Relaxed crystal structures

SnIBr (Pnma), relaxed in r2SCAN+rVV10:
{"group": "Pnma", "cell": {"a": 8.733, "b": 4.539, "c": 10.146}, "sites": [["Sn", "4c", 0.2287, 0.25, 0.069], ["I", "4c", 0.026, 0.25, 0.8317], ["Br", "4c", 0.1428, 0.25, 0.4313]]}

SnI2 (Pnma), relaxed in r2SCAN+rVV10:
{"group": "Pnma", "cell": {"a": 10.481, "b": 4.461, "c": 10.207}, "sites": [["Sn", "4c", 0.1839, 0.25, 0.0745], ["I", "4c", 0.0314, 0.25, 0.8303], ["I", "4c", 0.1591, 0.25, 0.4435]]}

SnIF (Pnma), relaxed in r2SCAN+rVV10:
{"group": "Pnma", "cell": {"a": 8.031, "b": 4.147, "c": 9.695}, "sites": [["Sn", "4c", 0.3416, 0.25, 0.1013], ["I", "4c", 0.0363, 0.25, 0.8189], ["F", "4c", 0.0959, 0.25, 0.467]]}

SnIF (Pnma), relaxed in r2SCAN+rVV10:
{"group": "Pnma", "cell": {"a": 17.059, "b": 4.191, "c": 4.527}, "sites": [["Sn", "4c", 0.085, 0.25, 0.3441], ["I", "4c", 0.8315, 0.25, 0.2703], ["F", "4c", -0.0004, 0.25, 0.6892]]}

SnIF (Pnma), relaxed in r2SCAN+rVV10:
{"group": "Pnma", "cell": {"a": 17.2, "b": 4.225, "c": 4.4}, "sites": [["Sn", "4c", 0.3312, 0.25, 0.3917], ["I", "4c", 0.0823, 0.25, 0.2696], ["F", "4c", 0.251, 0.25, 0.7636]]}

SnIBr (Pnma), relaxed in r2SCAN+rVV10:
{"group": "Pnma", "cell": {"a": 10.332, "b": 4.378, "c": 9.873}, "sites": [["Sn", "4c", 0.1738, 0.25, 0.0768], ["Br", "4c", 0.0301, 0.25, 0.8416], ["I", "4c", 0.1611, 0.25, 0.4459]]}
